Relaxed structures from a DFT study of an adlayer of NH on Al-terminated γ-TiAl(110)

They can include metastable forms and reference structures, such as a clean host or a free molecule. Learned potentials proposed many of the starting structures, and made any amorphous part.

A slab (Al48H9N9Ti36), relaxed in rev-vdW-DF2 with the first 48 atoms held:
102
Lattice="12.1905 0 0 -4.0635 11.2331 0 0 0 25" pbc="T T F"
Al 0 1.404 6
Al 4.064 1.404 6
Al 8.127 1.404 6
Al 0 4.212 6
Al 4.064 4.212 6
Al 8.127 4.212 6
Al 0 7.021 6
Al 4.064 7.021 6
Al 8.127 7.021 6
Al 0 9.829 6
Al 4.064 9.829 6
Al 8.127 9.829 6
Ti 2.032 0 7.404
Ti 6.095 0 7.404
Ti 10.159 0 7.404
Ti 2.032 2.808 7.404
Ti 6.095 2.808 7.404
Ti 10.159 2.808 7.404
Ti -2.032 5.617 7.404
Ti 2.032 5.617 7.404
Ti 6.095 5.617 7.404
Ti -2.032 8.425 7.404
Ti 2.032 8.425 7.404
Ti 6.095 8.425 7.404
Al 0 1.404 8.808
Al 4.064 1.404 8.808
Al 8.127 1.404 8.808
Al 0 4.212 8.808
Al 4.064 4.212 8.808
Al 8.127 4.212 8.808
Al 0 7.021 8.808
Al 4.064 7.021 8.808
Al 8.127 7.021 8.808
Al 0 9.829 8.808
Al 4.064 9.829 8.808
Al 8.127 9.829 8.808
Ti 2.032 0 10.212
Ti 6.095 0 10.212
Ti 10.159 0 10.212
Ti 2.032 2.808 10.212
Ti 6.095 2.808 10.212
Ti 10.159 2.808 10.212
Ti -2.032 5.617 10.212
Ti 2.032 5.617 10.212
Ti 6.095 5.617 10.212
Ti -2.032 8.425 10.212
Ti 2.032 8.425 10.212
Ti 6.095 8.425 10.212
Al -0.001 1.353 11.605
Al 8.126 1.474 11.603
Al 0.002 4.226 11.592
Al 0.007 7.032 11.646
Al -0.006 9.849 11.643
Al 4.059 9.808 11.584
Al 4.077 1.399 11.651
Al 4.071 4.188 11.665
Al 8.121 4.253 11.674
Al 4.058 7.006 11.655
Al 8.12 7.011 11.701
Al 8.133 9.775 11.681
Ti 1.964 2.749 12.927
Ti 10.246 2.815 12.936
Ti 6.012 11.22 12.854
Ti 6.224 0.057 12.957
Ti 2.005 5.574 12.964
Ti 2.049 8.471 12.956
Ti -1.893 8.408 13.147
Ti 6.057 2.778 13.199
Ti -1.851 5.606 13.177
Ti 5.95 5.614 13.207
Ti 5.91 8.443 13.185
Ti -2.181 11.23 13.177
Al 3.906 1.288 14.335
Al 8.318 1.539 14.336
Al 8.205 4.24 14.317
Al 8.146 6.982 14.341
Al 7.981 9.665 14.383
Al 0.133 10.021 14.372
Al -0.34 1.339 14.452
Al 0.03 3.945 14.475
Al 3.951 4.082 14.48
Al 0.099 7.046 14.501
Al 3.931 7.098 14.519
Al 4.093 10.16 14.485
N 2.023 4.123 14.6
N 2.014 7.003 14.628
N 2.09 9.867 14.553
N -3.293 11.178 15.038
N 4.931 2.643 15.065
N -0.705 5.513 15.116
N 4.811 5.591 15.071
N -0.798 8.577 15.052
N 4.767 8.589 15.162
H 1.971 4.288 15.622
H 2.112 9.676 15.568
H 2.016 6.912 15.667
H 1.343 0.008 15.882
H 5.512 2.598 15.902
H -1.385 5.498 15.879
H 5.434 5.577 15.882
H -1.394 8.58 15.882
H 5.444 8.571 15.926

A slab (Al48H9N9Ti36), relaxed in rev-vdW-DF2 with the first 48 atoms held:
102
Lattice="12.1905 0 0 -4.0635 11.2331 0 0 0 25" pbc="T T F"
Al 0 1.404 6
Al 4.064 1.404 6
Al 8.127 1.404 6
Al 0 4.212 6
Al 4.064 4.212 6
Al 8.127 4.212 6
Al 0 7.021 6
Al 4.064 7.021 6
Al 8.127 7.021 6
Al 0 9.829 6
Al 4.064 9.829 6
Al 8.127 9.829 6
Ti 2.032 0 7.404
Ti 6.095 0 7.404
Ti 10.159 0 7.404
Ti 2.032 2.808 7.404
Ti 6.095 2.808 7.404
Ti 10.159 2.808 7.404
Ti -2.032 5.617 7.404
Ti 2.032 5.617 7.404
Ti 6.095 5.617 7.404
Ti -2.032 8.425 7.404
Ti 2.032 8.425 7.404
Ti 6.095 8.425 7.404
Al 0 1.404 8.808
Al 4.064 1.404 8.808
Al 8.127 1.404 8.808
Al 0 4.212 8.808
Al 4.064 4.212 8.808
Al 8.127 4.212 8.808
Al 0 7.021 8.808
Al 4.064 7.021 8.808
Al 8.127 7.021 8.808
Al 0 9.829 8.808
Al 4.064 9.829 8.808
Al 8.127 9.829 8.808
Ti 2.032 0 10.212
Ti 6.095 0 10.212
Ti 10.159 0 10.212
Ti 2.032 2.808 10.212
Ti 6.095 2.808 10.212
Ti 10.159 2.808 10.212
Ti -2.032 5.617 10.212
Ti 2.032 5.617 10.212
Ti 6.095 5.617 10.212
Ti -2.032 8.425 10.212
Ti 2.032 8.425 10.212
Ti 6.095 8.425 10.212
Al -0.009 1.358 11.603
Al 8.129 1.45 11.588
Al -0.006 4.214 11.608
Al -0.006 7.025 11.635
Al 4.068 7.013 11.637
Al 4.075 9.81 11.586
Al -0.016 9.859 11.646
Al 4.077 1.403 11.661
Al 4.072 4.189 11.663
Al 8.123 4.255 11.668
Al 8.123 7.016 11.701
Al 8.135 9.783 11.677
Ti 2.042 8.444 12.884
Ti 6.058 11.214 12.906
Ti 6.232 0.009 12.956
Ti 1.961 2.741 12.957
Ti 10.169 2.815 12.982
Ti 2.012 5.58 12.956
Ti -1.884 8.426 13.121
Ti 6.094 2.803 13.167
Ti -1.855 5.583 13.193
Ti 5.95 5.631 13.187
Ti 5.934 8.473 13.183
Ti -2.18 11.213 13.163
Al 3.999 1.251 14.328
Al 8.164 4.268 14.323
Al 8.153 6.981 14.341
Al -0.11 1.416 14.436
Al 8.152 1.463 14.359
Al 8.052 9.613 14.378
Al 0.274 9.987 14.37
Al 3.827 10.021 14.441
Al 0.088 4.011 14.464
Al 3.982 4.106 14.481
Al 0.094 7.079 14.49
Al 3.935 7.14 14.499
N 10.132 1.222 14.59
N 2.072 4.191 14.605
N 2.014 7.115 14.628
N 4.824 5.637 15.05
N -0.797 8.613 15.024
N 4.935 2.666 15.066
N -0.693 5.543 15.125
N 4.819 8.627 15.123
N -3.298 11.138 15.073
H 10.102 1.153 15.617
H 2.01 4.333 15.629
H 2.012 7.08 15.666
H 5.523 2.622 15.898
H -1.363 5.526 15.896
H 5.46 5.65 15.851
H -1.381 8.649 15.863
H 5.441 8.661 15.931
H -2.682 11.182 15.886

A slab (Al48H9N9Ti36), relaxed in rev-vdW-DF2 with the first 48 atoms held:
102
Lattice="12.1905 0 0 -4.0635 11.2331 0 0 0 25" pbc="T T F"
Al 0 1.404 6
Al 4.064 1.404 6
Al 8.127 1.404 6
Al 0 4.212 6
Al 4.064 4.212 6
Al 8.127 4.212 6
Al 0 7.021 6
Al 4.064 7.021 6
Al 8.127 7.021 6
Al 0 9.829 6
Al 4.064 9.829 6
Al 8.127 9.829 6
Ti 2.032 0 7.404
Ti 6.095 0 7.404
Ti 10.159 0 7.404
Ti 2.032 2.808 7.404
Ti 6.095 2.808 7.404
Ti 10.159 2.808 7.404
Ti -2.032 5.617 7.404
Ti 2.032 5.617 7.404
Ti 6.095 5.617 7.404
Ti -2.032 8.425 7.404
Ti 2.032 8.425 7.404
Ti 6.095 8.425 7.404
Al 0 1.404 8.808
Al 4.064 1.404 8.808
Al 8.127 1.404 8.808
Al 0 4.212 8.808
Al 4.064 4.212 8.808
Al 8.127 4.212 8.808
Al 0 7.021 8.808
Al 4.064 7.021 8.808
Al 8.127 7.021 8.808
Al 0 9.829 8.808
Al 4.064 9.829 8.808
Al 8.127 9.829 8.808
Ti 2.032 0 10.212
Ti 6.095 0 10.212
Ti 10.159 0 10.212
Ti 2.032 2.808 10.212
Ti 6.095 2.808 10.212
Ti 10.159 2.808 10.212
Ti -2.032 5.617 10.212
Ti 2.032 5.617 10.212
Ti 6.095 5.617 10.212
Ti -2.032 8.425 10.212
Ti 2.032 8.425 10.212
Ti 6.095 8.425 10.212
Al 8.136 1.403 11.55
Al 8.124 4.291 11.617
Al 0.003 7.02 11.65
Al 4.073 6.989 11.649
Al 4.063 9.795 11.584
Al 0.011 9.853 11.639
Al 0.003 1.375 11.655
Al 4.06 1.402 11.655
Al -0.017 4.201 11.655
Al 4.086 4.173 11.652
Al 8.111 7.034 11.692
Al 8.125 9.786 11.675
Ti 10.069 2.808 12.919
Ti 2.049 5.562 12.905
Ti 2.055 8.447 12.931
Ti 6.02 11.184 12.935
Ti 6.226 0.031 12.998
Ti 6.237 2.789 12.958
Ti -1.865 8.434 13.146
Ti -2.103 11.193 13.107
Ti 1.91 2.773 13.17
Ti 5.974 5.579 13.18
Ti -1.952 5.652 13.165
Ti 5.872 8.422 13.213
Al 4.143 1.425 14.299
Al 4.063 3.968 14.339
Al 8.133 4.256 14.311
Al 8.113 6.976 14.337
Al 8.153 1.499 14.398
Al -0.139 4.138 14.393
Al 8 9.58 14.354
Al 0.152 10.103 14.426
Al -0.07 1.272 14.467
Al 0.137 7.076 14.525
Al 4.014 10.055 14.49
N 10.217 1.412 14.569
Al 3.931 6.975 14.595
N 2.067 9.73 14.586
N 2.025 6.75 14.692
N -0.778 8.624 15.031
N -3.182 11.003 15.007
N 0.816 2.752 15.102
N 4.828 5.472 15.11
N -0.801 5.653 15.159
N 4.756 8.515 15.167
H 10.092 1.453 15.593
H 1.999 6.324 15.636
H 2.08 9.483 15.588
H 1.435 2.791 15.912
H 5.475 5.416 15.898
H -1.471 5.659 15.927
H 5.436 8.511 15.93
H -1.386 8.584 15.854
H -2.608 11.025 15.853

A slab (Al48H9N9Ti36), relaxed in rev-vdW-DF2 with the first 48 atoms held:
102
Lattice="12.1905 0 0 -4.0635 11.2331 0 0 0 25" pbc="T T F"
Al 0 1.404 6
Al 4.064 1.404 6
Al 8.127 1.404 6
Al 0 4.212 6
Al 4.064 4.212 6
Al 8.127 4.212 6
Al 0 7.021 6
Al 4.064 7.021 6
Al 8.127 7.021 6
Al 0 9.829 6
Al 4.064 9.829 6
Al 8.127 9.829 6
Ti 2.032 0 7.404
Ti 6.095 0 7.404
Ti 10.159 0 7.404
Ti 2.032 2.808 7.404
Ti 6.095 2.808 7.404
Ti 10.159 2.808 7.404
Ti -2.032 5.617 7.404
Ti 2.032 5.617 7.404
Ti 6.095 5.617 7.404
Ti -2.032 8.425 7.404
Ti 2.032 8.425 7.404
Ti 6.095 8.425 7.404
Al 0 1.404 8.808
Al 4.064 1.404 8.808
Al 8.127 1.404 8.808
Al 0 4.212 8.808
Al 4.064 4.212 8.808
Al 8.127 4.212 8.808
Al 0 7.021 8.808
Al 4.064 7.021 8.808
Al 8.127 7.021 8.808
Al 0 9.829 8.808
Al 4.064 9.829 8.808
Al 8.127 9.829 8.808
Ti 2.032 0 10.212
Ti 6.095 0 10.212
Ti 10.159 0 10.212
Ti 2.032 2.808 10.212
Ti 6.095 2.808 10.212
Ti 10.159 2.808 10.212
Ti -2.032 5.617 10.212
Ti 2.032 5.617 10.212
Ti 6.095 5.617 10.212
Ti -2.032 8.425 10.212
Ti 2.032 8.425 10.212
Ti 6.095 8.425 10.212
Al 0.003 1.376 11.589
Al 8.124 1.427 11.638
Al 0.001 4.213 11.598
Al 0.009 7.006 11.591
Al 4.059 9.823 11.649
Al 8.138 9.775 11.65
Al -0.015 9.88 11.625
Al 4.063 1.391 11.663
Al 4.061 4.181 11.651
Al 8.135 4.235 11.673
Al 4.064 7.026 11.662
Al 8.118 6.984 11.677
Ti -1.952 8.38 12.92
Ti 6.132 11.214 12.87
Ti 1.953 2.758 12.959
Ti 10.228 2.831 13.002
Ti 2.011 5.586 12.956
Ti 1.952 8.465 12.956
Ti 6.196 0.018 13.124
Ti 6.055 2.798 13.117
Ti -1.807 5.596 13.201
Ti 5.947 5.582 13.176
Ti 6.038 8.416 13.187
Ti -2.212 11.195 13.153
Al 3.889 1.201 14.349
Al 8.182 4.286 14.327
Al 8.219 6.95 14.32
Al -0.055 9.855 14.308
Al 8.168 9.58 14.386
Al 4.071 9.937 14.373
Al -0.091 1.435 14.479
Al 8.262 1.652 14.455
Al 0.08 4.048 14.5
Al 3.972 4.036 14.458
Al 3.956 7.09 14.497
Al 0.027 7.246 14.481
N 10.142 1.12 14.586
N 2.067 4.184 14.611
N 2.041 7.037 14.577
N 4.97 2.569 15.006
N 4.825 5.558 15.033
N 7.277 0.208 15.056
N -0.619 5.636 15.143
N 4.898 8.514 15.152
N -3.39 11.148 15.159
H 10.172 0.891 15.591
H 2.019 4.37 15.63
H 1.955 6.872 15.597
H 5.469 5.561 15.828
H 6.655 0.148 15.863
H 5.53 2.573 15.861
H -1.326 5.628 15.881
H -2.696 11.149 15.908
H 5.51 8.518 15.968

A slab (Al48H12N12Ti36), relaxed in rev-vdW-DF2 with the first 48 atoms held:
108
Lattice="12.1905 0 0 -4.0635 11.2331 0 0 0 25" pbc="T T F"
Al 0 1.404 6
Al 4.064 1.404 6
Al 8.127 1.404 6
Al 0 4.212 6
Al 4.064 4.212 6
Al 8.127 4.212 6
Al 0 7.021 6
Al 4.064 7.021 6
Al 8.127 7.021 6
Al 0 9.829 6
Al 4.064 9.829 6
Al 8.127 9.829 6
Ti 2.032 0 7.404
Ti 6.095 0 7.404
Ti 10.159 0 7.404
Ti 2.032 2.808 7.404
Ti 6.095 2.808 7.404
Ti 10.159 2.808 7.404
Ti -2.032 5.617 7.404
Ti 2.032 5.617 7.404
Ti 6.095 5.617 7.404
Ti -2.032 8.425 7.404
Ti 2.032 8.425 7.404
Ti 6.095 8.425 7.404
Al 0 1.404 8.808
Al 4.064 1.404 8.808
Al 8.127 1.404 8.808
Al 0 4.212 8.808
Al 4.064 4.212 8.808
Al 8.127 4.212 8.808
Al 0 7.021 8.808
Al 4.064 7.021 8.808
Al 8.127 7.021 8.808
Al 0 9.829 8.808
Al 4.064 9.829 8.808
Al 8.127 9.829 8.808
Ti 2.032 0 10.212
Ti 6.095 0 10.212
Ti 10.159 0 10.212
Ti 2.032 2.808 10.212
Ti 6.095 2.808 10.212
Ti 10.159 2.808 10.212
Ti -2.032 5.617 10.212
Ti 2.032 5.617 10.212
Ti 6.095 5.617 10.212
Ti -2.032 8.425 10.212
Ti 2.032 8.425 10.212
Ti 6.095 8.425 10.212
Al 0.001 1.376 11.612
Al 4.057 1.412 11.581
Al 8.147 1.466 11.648
Al 0.016 4.214 11.633
Al 4.049 4.207 11.636
Al 4.056 7.014 11.619
Al 0.002 9.787 11.62
Al 4.075 9.877 11.608
Al 8.122 4.234 11.697
Al -0.002 7.043 11.682
Al 8.138 7.017 11.711
Al 8.125 9.765 11.666
Ti 6.103 0.085 12.9
Ti 2.025 2.731 12.94
Ti 2.087 8.491 12.948
Ti -2.012 11.13 12.914
Ti 10.113 0.048 13.046
Ti 2.042 5.618 12.959
Ti 5.908 8.436 13.042
Ti 5.914 2.796 13.149
Ti 10.326 2.827 13.106
Ti -1.869 5.604 13.14
Ti 5.922 5.583 13.151
Ti -1.998 8.439 13.478
Al 8.039 1.682 14.329
Al 8.156 4.243 14.341
Al 8.02 6.829 14.345
Al 7.942 9.845 14.322
Al 0.087 1.152 14.393
Al 3.964 1.226 14.372
Al 0.206 9.97 14.363
Al 4.078 10.028 14.443
N 2.011 1.361 14.542
Al 0.122 4.121 14.456
Al 3.949 4.127 14.491
Al 0.169 7.068 14.47
Al 3.998 7.07 14.47
N 2.03 4.2 14.611
N 2.085 7.048 14.609
N 2.181 9.915 14.571
N 9.04 0.294 15.02
N -0.812 2.63 15.032
N 4.94 8.527 15.039
N 4.81 2.647 15.132
N -0.772 5.608 15.061
N 4.853 5.589 15.094
N 8.778 8.367 15.108
N -0.636 8.567 15.19
H 2.046 1.482 15.568
H 2.038 4.297 15.647
H 2.083 7.024 15.65
H 2.101 9.813 15.598
H 9.634 0.295 15.849
H 10.749 2.672 15.837
H 5.578 8.511 15.84
H 5.445 2.619 15.929
H -1.393 5.597 15.872
H 5.483 5.577 15.896
H -3.023 8.399 16.055
H -1.075 8.604 16.114

A slab (Al48H12N12Ti36), relaxed in rev-vdW-DF2 with the first 48 atoms held:
108
Lattice="12.1905 0 0 -4.0635 11.2331 0 0 0 25" pbc="T T F"
Al 0 1.404 6
Al 4.064 1.404 6
Al 8.127 1.404 6
Al 0 4.212 6
Al 4.064 4.212 6
Al 8.127 4.212 6
Al 0 7.021 6
Al 4.064 7.021 6
Al 8.127 7.021 6
Al 0 9.829 6
Al 4.064 9.829 6
Al 8.127 9.829 6
Ti 2.032 0 7.404
Ti 6.095 0 7.404
Ti 10.159 0 7.404
Ti 2.032 2.808 7.404
Ti 6.095 2.808 7.404
Ti 10.159 2.808 7.404
Ti -2.032 5.617 7.404
Ti 2.032 5.617 7.404
Ti 6.095 5.617 7.404
Ti -2.032 8.425 7.404
Ti 2.032 8.425 7.404
Ti 6.095 8.425 7.404
Al 0 1.404 8.808
Al 4.064 1.404 8.808
Al 8.127 1.404 8.808
Al 0 4.212 8.808
Al 4.064 4.212 8.808
Al 8.127 4.212 8.808
Al 0 7.021 8.808
Al 4.064 7.021 8.808
Al 8.127 7.021 8.808
Al 0 9.829 8.808
Al 4.064 9.829 8.808
Al 8.127 9.829 8.808
Ti 2.032 0 10.212
Ti 6.095 0 10.212
Ti 10.159 0 10.212
Ti 2.032 2.808 10.212
Ti 6.095 2.808 10.212
Ti 10.159 2.808 10.212
Ti -2.032 5.617 10.212
Ti 2.032 5.617 10.212
Ti 6.095 5.617 10.212
Ti -2.032 8.425 10.212
Ti 2.032 8.425 10.212
Ti 6.095 8.425 10.212
Al 0 1.408 11.608
Al 4.045 1.399 11.597
Al 4.049 4.207 11.637
Al 4.055 7.051 11.644
Al -0.005 9.835 11.589
Al 8.11 9.797 11.637
Al 4.103 9.864 11.643
Al 8.161 1.449 11.654
Al 0.001 4.247 11.668
Al 8.134 4.228 11.702
Al -0.007 7.013 11.652
Al 8.126 6.98 11.691
Ti 6.105 0.032 12.903
Ti 2.039 2.792 12.949
Ti -2.009 11.22 12.906
Ti 2.038 5.667 12.976
Ti -1.963 8.45 12.961
Ti 2.024 8.547 12.962
Ti 10.174 0.027 13.074
Ti 10.344 2.833 13.105
Ti 5.906 5.588 13.099
Ti 5.984 8.455 13.14
Ti 5.849 2.715 13.207
Ti -1.984 5.639 13.457
Al 8.09 1.625 14.309
Al 8.02 4.131 14.314
Al 8.068 7.182 14.328
Al 8.207 9.776 14.332
Al 0.099 1.16 14.418
Al 0.068 7.277 14.427
N 2.033 1.405 14.518
Al 3.958 4.113 14.505
Al 0.155 4.183 14.492
Al 3.97 7.068 14.468
N 2.278 10.053 14.467
N 2.06 4.247 14.641
N 2.047 7.111 14.6
Al 4.112 10.028 14.569
Al 3.98 0.978 14.735
N 9.152 0.287 15.023
N -0.79 2.676 15.03
N 4.795 2.597 15.117
N 4.894 5.587 15.051
N 8.769 5.639 15.114
N 4.946 8.492 15.071
Al -1.034 9.632 15.061
N -0.637 5.71 15.153
H 1.671 10.065 15.299
H 2.034 1.525 15.548
H 1.993 7.017 15.633
H 2.053 4.389 15.672
H 10.784 2.694 15.847
H 9.726 0.333 15.864
H 5.439 2.649 15.909
H 5.516 5.605 15.864
H 5.585 8.427 15.864
H 9.168 5.645 16.057
H -1.114 5.741 16.059
N -0.246 10.926 16.051
H 0.206 10.881 16.963

A slab (Al48H12N12Ti36), relaxed in rev-vdW-DF2 with the first 48 atoms held:
108
Lattice="12.1905 0 0 -4.0635 11.2331 0 0 0 25" pbc="T T F"
Al 0 1.404 6
Al 4.064 1.404 6
Al 8.127 1.404 6
Al 0 4.212 6
Al 4.064 4.212 6
Al 8.127 4.212 6
Al 0 7.021 6
Al 4.064 7.021 6
Al 8.127 7.021 6
Al 0 9.829 6
Al 4.064 9.829 6
Al 8.127 9.829 6
Ti 2.032 0 7.404
Ti 6.095 0 7.404
Ti 10.159 0 7.404
Ti 2.032 2.808 7.404
Ti 6.095 2.808 7.404
Ti 10.159 2.808 7.404
Ti -2.032 5.617 7.404
Ti 2.032 5.617 7.404
Ti 6.095 5.617 7.404
Ti -2.032 8.425 7.404
Ti 2.032 8.425 7.404
Ti 6.095 8.425 7.404
Al 0 1.404 8.808
Al 4.064 1.404 8.808
Al 8.127 1.404 8.808
Al 0 4.212 8.808
Al 4.064 4.212 8.808
Al 8.127 4.212 8.808
Al 0 7.021 8.808
Al 4.064 7.021 8.808
Al 8.127 7.021 8.808
Al 0 9.829 8.808
Al 4.064 9.829 8.808
Al 8.127 9.829 8.808
Ti 2.032 0 10.212
Ti 6.095 0 10.212
Ti 10.159 0 10.212
Ti 2.032 2.808 10.212
Ti 6.095 2.808 10.212
Ti 10.159 2.808 10.212
Ti -2.032 5.617 10.212
Ti 2.032 5.617 10.212
Ti 6.095 5.617 10.212
Ti -2.032 8.425 10.212
Ti 2.032 8.425 10.212
Ti 6.095 8.425 10.212
Al 4.05 1.436 11.557
Al 0.015 4.211 11.63
Al 4.052 4.228 11.636
Al 0.019 7.005 11.608
Al 4.052 7.037 11.635
Al 0.009 9.805 11.555
Al -0.011 1.363 11.67
Al 8.154 1.436 11.684
Al 8.116 4.215 11.695
Al 8.124 7.012 11.686
Al 8.109 9.802 11.696
Al 4.075 9.887 11.651
Ti 6.01 0.06 12.894
Ti 2.042 2.777 12.937
Ti -1.917 11.164 12.904
Ti 2.031 5.646 12.961
Ti 2.026 8.505 12.956
Ti 5.89 2.803 13.13
Ti 10.324 2.846 13.133
Ti -1.873 5.611 13.118
Ti -1.946 8.387 13.075
Ti 5.932 8.446 13.079
Ti 5.927 5.611 13.164
Ti 10.149 0.038 13.386
Al 7.984 1.703 14.32
Al 8.139 4.247 14.337
Al 8.276 9.653 14.327
Al 3.984 1.195 14.383
Al 0.146 1.315 14.449
Al 8.026 6.839 14.357
Al 0.115 7.209 14.388
Al -0.008 9.83 14.379
Al 3.954 4.128 14.5
Al 0.118 4.277 14.456
Al 3.968 7.082 14.464
Al 3.933 9.978 14.452
N 2.031 1.363 14.559
N 2.029 4.208 14.609
N 2.059 7.037 14.596
N 2.042 9.964 14.565
N -0.793 2.787 15.033
N 9.127 8.167 15.037
N 4.937 8.545 15.02
N 8.806 0.256 15.108
N 4.839 5.609 15.094
N -0.803 5.765 15.06
N 7.455 11.061 15.141
N 4.783 2.638 15.161
H 2.127 1.468 15.586
H 1.998 6.927 15.627
H 1.912 9.983 15.592
H 2.037 4.207 15.651
H 10.777 2.815 15.844
H 5.446 2.612 15.935
H 5.465 5.601 15.899
H -1.431 5.744 15.868
H -2.497 8.181 15.886
H 5.522 8.521 15.86
H 9.259 0.271 16.024
H 7.015 11.049 16.064

A slab (Al48H12N12Ti36), relaxed in rev-vdW-DF2 with the first 48 atoms held:
108
Lattice="12.1905 0 0 -4.0635 11.2331 0 0 0 25" pbc="T T F"
Al 0 1.404 6
Al 4.064 1.404 6
Al 8.127 1.404 6
Al 0 4.212 6
Al 4.064 4.212 6
Al 8.127 4.212 6
Al 0 7.021 6
Al 4.064 7.021 6
Al 8.127 7.021 6
Al 0 9.829 6
Al 4.064 9.829 6
Al 8.127 9.829 6
Ti 2.032 0 7.404
Ti 6.095 0 7.404
Ti 10.159 0 7.404
Ti 2.032 2.808 7.404
Ti 6.095 2.808 7.404
Ti 10.159 2.808 7.404
Ti -2.032 5.617 7.404
Ti 2.032 5.617 7.404
Ti 6.095 5.617 7.404
Ti -2.032 8.425 7.404
Ti 2.032 8.425 7.404
Ti 6.095 8.425 7.404
Al 0 1.404 8.808
Al 4.064 1.404 8.808
Al 8.127 1.404 8.808
Al 0 4.212 8.808
Al 4.064 4.212 8.808
Al 8.127 4.212 8.808
Al 0 7.021 8.808
Al 4.064 7.021 8.808
Al 8.127 7.021 8.808
Al 0 9.829 8.808
Al 4.064 9.829 8.808
Al 8.127 9.829 8.808
Ti 2.032 0 10.212
Ti 6.095 0 10.212
Ti 10.159 0 10.212
Ti 2.032 2.808 10.212
Ti 6.095 2.808 10.212
Ti 10.159 2.808 10.212
Ti -2.032 5.617 10.212
Ti 2.032 5.617 10.212
Ti 6.095 5.617 10.212
Ti -2.032 8.425 10.212
Ti 2.032 8.425 10.212
Ti 6.095 8.425 10.212
Al 0.013 9.818 11.537
Al 4.049 1.43 11.557
Al 4.052 4.22 11.619
Al 0.008 6.971 11.621
Al 4.055 7.053 11.629
Al -0.006 1.368 11.661
Al 8.16 1.433 11.678
Al -0.001 4.228 11.668
Al 8.146 4.229 11.7
Al 8.131 6.994 11.693
Al 8.102 9.817 11.693
Al 4.08 9.884 11.663
Ti 6.006 0.049 12.899
Ti 2.058 2.778 12.944
Ti -1.899 8.41 12.931
Ti 2.01 8.508 12.947
Ti -1.924 11.173 12.912
Ti 2.056 5.647 12.962
Ti 5.885 2.78 13.127
Ti 10.325 2.821 13.111
Ti 5.908 5.617 13.076
Ti 5.948 8.461 13.131
Ti 10.178 0.013 13.393
Ti -1.979 5.656 13.471
Al 7.998 1.629 14.303
Al 7.998 4.139 14.317
Al 8.039 7.142 14.33
Al 3.978 1.184 14.404
Al 0.138 1.317 14.437
Al 0.114 7.225 14.39
Al 8.437 9.628 14.375
Al -0.055 9.82 14.388
Al 3.997 4.128 14.501
Al 0.167 4.251 14.473
Al 3.986 7.059 14.45
Al 3.918 9.971 14.463
N 2.019 1.375 14.571
N 2.081 4.218 14.613
N 2.086 7.048 14.575
N 2.026 9.966 14.56
N -0.814 2.789 15.024
N 4.904 8.535 15.034
N 8.836 0.219 15.123
N 4.918 5.608 15.055
N 8.793 5.622 15.111
N 7.472 11.026 15.095
N 4.782 2.623 15.18
N -0.631 5.749 15.196
H 2.118 1.496 15.596
H 1.999 6.943 15.605
H 1.881 9.967 15.585
H 2.081 4.272 15.653
H 5.454 2.587 15.944
H 10.781 2.803 15.856
H 5.542 5.61 15.866
H 5.505 8.514 15.859
H 9.28 0.24 16.043
H 7.031 10.994 16.017
H 9.184 5.633 16.057
H -1.098 5.776 16.106

A slab (Al48H15N15Ti36), relaxed in rev-vdW-DF2 with the first 48 atoms held:
114
Lattice="12.1905 0 0 -4.0635 11.2331 0 0 0 25" pbc="T T F"
Al 0 1.404 6
Al 4.064 1.404 6
Al 8.127 1.404 6
Al 0 4.212 6
Al 4.064 4.212 6
Al 8.127 4.212 6
Al 0 7.021 6
Al 4.064 7.021 6
Al 8.127 7.021 6
Al 0 9.829 6
Al 4.064 9.829 6
Al 8.127 9.829 6
Ti 2.032 0 7.404
Ti 6.095 0 7.404
Ti 10.159 0 7.404
Ti 2.032 2.808 7.404
Ti 6.095 2.808 7.404
Ti 10.159 2.808 7.404
Ti -2.032 5.617 7.404
Ti 2.032 5.617 7.404
Ti 6.095 5.617 7.404
Ti -2.032 8.425 7.404
Ti 2.032 8.425 7.404
Ti 6.095 8.425 7.404
Al 0 1.404 8.808
Al 4.064 1.404 8.808
Al 8.127 1.404 8.808
Al 0 4.212 8.808
Al 4.064 4.212 8.808
Al 8.127 4.212 8.808
Al 0 7.021 8.808
Al 4.064 7.021 8.808
Al 8.127 7.021 8.808
Al 0 9.829 8.808
Al 4.064 9.829 8.808
Al 8.127 9.829 8.808
Ti 2.032 0 10.212
Ti 6.095 0 10.212
Ti 10.159 0 10.212
Ti 2.032 2.808 10.212
Ti 6.095 2.808 10.212
Ti 10.159 2.808 10.212
Ti -2.032 5.617 10.212
Ti 2.032 5.617 10.212
Ti 6.095 5.617 10.212
Ti -2.032 8.425 10.212
Ti 2.032 8.425 10.212
Ti 6.095 8.425 10.212
Al 4.046 1.428 11.543
Al 0.001 1.36 11.647
Al 0.009 4.226 11.647
Al 4.05 4.205 11.6
Al 4.061 7.045 11.597
Al 0.006 9.737 11.586
Al 4.064 9.895 11.633
Al 8.127 1.421 11.666
Al 8.135 4.234 11.666
Al -0.012 6.999 11.706
Al 8.168 7.024 11.725
Al 8.135 9.812 11.671
Ti 5.929 0.018 12.93
Ti 2.06 2.741 12.932
Ti 2.098 5.61 12.944
Ti 2.066 8.476 12.944
Ti -1.833 11.174 12.916
Ti 10.303 2.806 13.05
Ti 5.919 5.608 13.022
Ti 5.925 8.481 13.013
Ti 5.809 2.75 13.151
Ti 10.121 0.071 13.366
Ti -1.986 5.576 13.414
Ti -1.835 8.436 13.465
Al 7.979 4.058 14.244
Al 8.169 9.78 14.234
Al 7.914 1.584 14.283
Al 0.12 1.365 14.397
Al 0.169 4.149 14.39
Al 3.979 4.241 14.438
Al 0.281 7.004 14.447
Al 7.958 6.979 14.375
Al 4.082 7.078 14.424
Al 3.987 9.948 14.407
N 1.989 1.26 14.573
N 2.078 4.168 14.599
N 2.188 7.043 14.603
N 2.109 9.909 14.58
Al 3.923 1.259 14.819
Al 0.177 10.042 14.85
N -0.923 2.776 14.956
N 4.991 5.632 15.048
N 5.008 8.55 15.003
N 8.8 0.227 15.108
N 4.86 2.788 15.077
N 8.785 5.479 15.084
N -0.645 5.598 15.134
N 8.909 8.376 15.11
N 7.398 11.153 15.103
N -0.586 8.427 15.175
H 2.008 0.951 15.569
H 2.062 4.164 15.637
H 2.171 7.043 15.643
H 2.156 9.93 15.619
H 10.691 2.802 15.801
H 5.594 8.558 15.84
H 5.48 2.841 15.884
H 5.59 5.597 15.876
H 9.251 0.257 16.022
H 9.197 5.48 16.02
H 6.994 11.137 16.04
H -1.093 5.598 16.054
H -1.053 8.344 16.083
H -2.926 8.428 16.068
N 3.974 0.035 16.177
H 4.495 0.129 17.05
